Relaxed structures: Zn0.375Cd0.625Se/Zn0.5625Cd0.0625Mg0.375S0.625Se0.1875Te0.1875 on InP(001)

Each layer is strained to the substrate's lattice, and an alloy is one quasirandom cell.

Bulk Zn0.5625Cd0.0625Mg0.375S0.625Se0.1875Te0.1875, strained in its (001) plane (1 Cd, 6 Mg, 10 S, 3 Se, 3 Te and 9 Zn atoms), relaxed in r2SCAN+rVV10:
32
Lattice="8.3226 0 0 0 8.3226 0 0 0 10.8244" pbc="T T T"
Zn 4.238 4.181 0.555
Mg 4.197 8.321 0.588
Zn 8.226 4.193 0.797
Mg 8.295 8.299 1.028
Se 2.161 4.146 1.932
S 6.137 4.23 1.989
S 2.203 0.045 2.054
S 6.109 8.281 2.123
Zn 6.042 6.221 3.291
Mg 2.315 6.288 3.318
Mg 6.121 2.122 3.357
Mg 2.193 2.072 3.457
Te 8.248 6.164 4.673
Se 8.289 2.146 4.752
S 4.253 6.242 4.799
S 4.193 2.065 4.863
Zn 4.244 4.172 6.014
Zn 4.203 8.294 6.067
Zn 8.214 4.091 6.23
Cd 8.287 0.04 6.347
Se 2.148 4.21 7.335
S 6.146 4.142 7.421
S 6.022 0.005 7.539
S 2.293 8.251 7.458
Mg 2.311 2.051 8.706
Zn 6.048 2.107 8.694
Zn 2.276 6.244 8.713
Zn 6.054 6.205 8.677
Te 8.311 6.249 10.04
Te 8.248 2.081 10.107
S 4.181 6.178 10.095
S 4.246 2.149 10.168

A superlattice of the two layers (16 Cd, 11 Mg, 15 S, 29 Se, 4 Te and 21 Zn atoms), relaxed in r2SCAN:
96
Lattice="8.3226 0 0 0 8.3226 0 0 0 34.2951" pbc="T T T"
Cd 4.193 0.043 0.772
Cd 4.182 4.127 0.784
Zn 8.298 0.135 0.86
Cd 0.001 4.024 0.902
Se 1.991 0.146 2.271
Se 6.337 0.15 2.32
Se 2.126 4.044 2.438
Se 6.214 4.038 2.46
Cd 2.04 6.307 3.787
Cd 6.287 6.296 3.806
Zn 2.062 2.044 3.852
Zn 6.261 2.05 3.876
Se 4.156 1.958 5.187
Se 0.007 2.082 5.272
Se 4.158 6.352 5.332
Se 0.008 6.241 5.444
Zn 0.004 0.038 6.696
Zn 4.161 0.03 6.709
Zn 0.009 4.125 6.714
Cd 4.164 4.115 6.726
Se 2.077 0.017 8.037
Se 6.249 0.017 8.034
Se 1.961 4.167 8.182
Se 6.371 4.167 8.179
Cd 2.03 2.038 9.715
Cd 6.293 2.037 9.716
Cd 2.031 6.309 9.731
Cd 6.292 6.309 9.733
Se 4.159 2.075 11.234
Se 4.159 6.265 11.291
Se 0.002 1.948 11.379
Se 0.003 6.393 11.436
Cd 4.153 4.14 12.848
Cd 8.319 4.145 12.822
Zn 0.01 0.042 12.915
Cd 4.142 0.041 12.897
Se 1.967 0.123 14.409
Se 6.345 0.115 14.364
Se 2.063 4.062 14.44
Se 6.245 4.063 14.429
Zn 2.024 2.104 15.905
Zn 6.274 2.075 15.856
Cd 2.032 6.25 15.885
Cd 6.273 6.265 15.856
Se 4.173 2.105 17.178
Se 8.285 2.114 17.31
Se 4.164 6.215 17.413
Se 8.301 6.212 17.517
Zn 4.228 4.095 18.632
Mg 4.156 0.067 18.74
Zn 8.232 4.119 18.764
Mg 8.303 0.043 18.873
Se 2.127 4.083 19.962
S 6.17 4.165 20.004
S 2.12 0.059 20.097
S 6.177 8.319 20.114
Zn 6.08 6.222 21.259
Mg 2.292 6.26 21.297
Mg 6.15 2.101 21.41
Mg 2.16 2.052 21.512
Te 8.251 6.161 22.692
Se 8.286 2.145 22.823
S 4.258 6.245 22.751
S 4.191 2.059 22.864
Zn 4.243 4.18 23.998
Zn 4.205 8.287 24.064
Zn 8.209 4.106 24.258
Cd 8.29 0.023 24.379
Se 2.159 4.211 25.344
S 6.13 4.141 25.429
S 2.307 8.254 25.476
S 6.011 0.004 25.552
Mg 2.313 2.056 26.723
Zn 6.04 2.11 26.717
Zn 2.284 6.245 26.718
Zn 6.045 6.201 26.675
Te 8.307 6.237 28.024
Te 8.246 2.075 28.124
S 4.184 6.164 28.107
S 4.241 2.15 28.203
Zn 4.243 4.187 29.42
Mg 4.211 8.295 29.403
Zn 8.228 4.198 29.621
Mg 8.294 8.266 29.842
Se 2.139 4.162 30.782
S 2.206 8.319 30.837
S 6.168 4.244 30.853
S 6.118 8.248 30.944
Mg 2.173 2.028 32.203
Mg 6.149 2.099 32.151
Zn 6.085 6.222 32.181
Mg 2.3 6.289 32.178
Se 8.309 1.977 33.544
S 4.176 2.096 33.558
S 4.243 6.235 33.631
Te 8.277 6.319 33.645
